Relaxed structures: Cs3TeO4F

Biaxial strain was applied to Cs3TeO4F in the (111) plane. Positive strain is tensile. Indices refer to the conventional cell of the ordered crystal (P-43m). The atoms and the rest of the lattice relaxed, so that the only stress is the imposed one.

Cs3TeO4F (P-43m), relaxed in r2SCAN+D4 (our DFT code):
{"group": "P-43m", "cell": {"a": 6.156}, "sites": [["Cs", "3c", 0, 0.5, 0.5], ["F", "1b", 0.5, 0.5, 0.5], ["O", "4e", 0.1708, 0.1708, 0.1708], ["Te", "1a", 0, 0, 0]]}

Cs3TeO4F (P-43m), relaxed in rMS-RPBEl (VASP):
{"group": "P-43m", "cell": {"a": 6.436}, "sites": [["Cs", "3c", 0, 0.5, 0.5], ["F", "1b", 0.5, 0.5, 0.5], ["O", "4e", 0.166, 0.166, 0.166], ["Te", "1a", 0, 0, 0]]}

Cs3TeO4F (P-43m), -1.5% biaxial strain in the (111) plane, relaxed in r2SCAN (our DFT code):
{"group": "R3m", "cell": {"a": 8.609, "c": 10.837}, "sites": [["Cs", "9b", 0.0016, 0.5008, 0.0022], ["F", "3a", 0, 0, 0.4993], ["O", "3a", 0, 0, 0.1674], ["O", "9b", 0.2184, 0.4369, 0.6091], ["Te", "3a", 0, 0, 0.9993]]}

Cs3TeO4F (P-43m), -1.5% biaxial strain in the (111) plane, relaxed in PBEsol (our DFT code):
{"group": "R3m", "cell": {"a": 8.543, "c": 10.753}, "sites": [["Cs", "9b", 0.0019, 0.5009, 0.0023], ["F", "3a", 0, 0, 0.4978], ["O", "3a", 0, 0, 0.1699], ["O", "9b", 0.2169, 0.4338, 0.6086], ["Te", "3a", 0, 0, 0.9995]]}

Cs3TeO4F (P-43m), -1.5% biaxial strain in the (111) plane, relaxed in rMS-RPBEl (VASP):
{"group": "R3m", "cell": {"a": 8.964, "c": 11.281}, "sites": [["Cs", "9b", 0.0018, 0.5009, 0.002], ["F", "3a", 0, 0, 0.4944], ["O", "3a", 0, 0, 0.1642], ["O", "9b", 0.2211, 0.4423, 0.6117], ["Te", "3a", 0, 0, 0.0002]]}

Cs3TeO4F (P-43m), +1.5% biaxial strain in the (111) plane, relaxed in r2SCAN (our DFT code):
{"group": "R3m", "cell": {"a": 8.872, "c": 10.576}, "sites": [["Cs", "9b", 0.0016, 0.5008, 0.0022], ["F", "3a", 0, 0, 0.4978], ["O", "3a", 0, 0, 0.8272], ["O", "9b", 0.1091, 0.5546, 0.723], ["Te", "3a", 0, 0, 0.9995]]}

Cs3TeO4F (P-43m), +1.5% biaxial strain in the (111) plane, relaxed in PBEsol (our DFT code):
{"group": "R3m", "cell": {"a": 8.804, "c": 10.494}, "sites": [["Cs", "9b", 0.0022, 0.5011, 0.0024], ["F", "3a", 0, 0, 0.4959], ["O", "3a", 0, 0, 0.825], ["O", "9b", 0.1062, 0.5531, 0.724], ["Te", "3a", 0, 0, 0.9997]]}

Cs3TeO4F (P-43m), +1.5% biaxial strain in the (111) plane, relaxed in rMS-RPBEl (VASP):
{"group": "R3m", "cell": {"a": 9.237, "c": 11.034}, "sites": [["Cs", "9b", 0.0025, 0.5012, 0.0021], ["F", "3a", 0, 0, 0.4932], ["O", "3a", 0, 0, 0.8325], ["O", "9b", 0.1092, 0.2185, 0.0559], ["Te", "3a", 0, 0, 0.0003]]}

Cs3TeO4F (P-43m), +3% biaxial strain in the (111) plane, relaxed in r2SCAN (our DFT code):
{"group": "R3m", "cell": {"a": 9.003, "c": 10.449}, "sites": [["Cs", "9b", 0.0034, 0.5017, 0.0044], ["F", "3a", 0, 0, 0.4942], ["O", "3a", 0, 0, 0.8247], ["O", "9b", 0.1107, 0.2214, 0.0562], ["Te", "3a", 0, 0, 0.9992]]}

Cs3TeO4F (P-43m), +3% biaxial strain in the (111) plane, relaxed in PBEsol (our DFT code):
{"group": "R3m", "cell": {"a": 8.934, "c": 10.372}, "sites": [["Cs", "9b", 0.0047, 0.5024, 0.0049], ["F", "3a", 0, 0, 0.4902], ["O", "3a", 0, 0, 0.8228], ["O", "9b", 0.1091, 0.5545, 0.7242], ["Te", "3a", 0, 0, 0.9996]]}

Cs3TeO4F (P-43m), +3% biaxial strain in the (111) plane, relaxed in r2SCAN+D4 (our DFT code):
{"group": "R3m", "cell": {"a": 8.967, "c": 10.404}, "sites": [["Cs", "9b", 0.0033, 0.5017, 0.0045], ["F", "3a", 0, 0, 0.4949], ["O", "3a", 0, 0, 0.8239], ["O", "9b", 0.1111, 0.2222, 0.0562], ["Te", "3a", 0, 0, 0.9991]]}

Cs3TeO4F (P-43m), +3% biaxial strain in the (111) plane, relaxed in rMS-RPBEl (VASP):
{"group": "R3m", "cell": {"a": 9.374, "c": 10.929}, "sites": [["Cs", "9b", 0.0071, 0.5036, 0.0051], ["F", "3a", 0, 0, 0.4822], ["O", "3a", 0, 0, 0.8313], ["O", "9b", 0.1078, 0.2155, 0.0568], ["Te", "3a", 0, 0, 0.0008]]}

Cs3TeO4F (P-43m), +3% biaxial strain in the (111) plane, other dimensions held, relaxed in r2SCAN (our DFT code) (doubtful: two programs disagree under PBEsol):
{"group": "R3m", "cell": {"a": 9.003, "c": 10.705}, "sites": [["Cs", "9b", 0.0021, 0.501, 0.0023], ["F", "3a", 0, 0, 0.4956], ["O", "3a", 0, 0, 0.8293], ["O", "9b", 0.1106, 0.2212, 0.0561], ["Te", "3a", 0, 0, 0.9998]]}

Cs3TeO4F (P-43m), +3% biaxial strain in the (111) plane, other dimensions held, relaxed in PBEsol (our DFT code) (doubtful: two programs disagree under PBEsol):
{"group": "R3m", "cell": {"a": 8.934, "c": 10.623}, "sites": [["Cs", "9b", 0.0038, 0.5019, 0.0031], ["F", "3a", 0, 0, 0.4912], ["O", "3a", 0, 0, 0.8273], ["O", "9b", 0.1092, 0.5546, 0.724], ["Te", "3a", 0, 0, 0.0002]]}

Cs3TeO4F (P-43m), +3% biaxial strain in the (111) plane, other dimensions held, relaxed in rMS-RPBEl (VASP):
{"group": "R3m", "cell": {"a": 9.374, "c": 11.146}, "sites": [["Cs", "9b", 0.0082, 0.5041, 0.0049], ["F", "3a", 0, 0, 0.4804], ["O", "3a", 0, 0, 0.8347], ["O", "9b", 0.1077, 0.2154, 0.0564], ["Te", "3a", 0, 0, 0.0011]]}
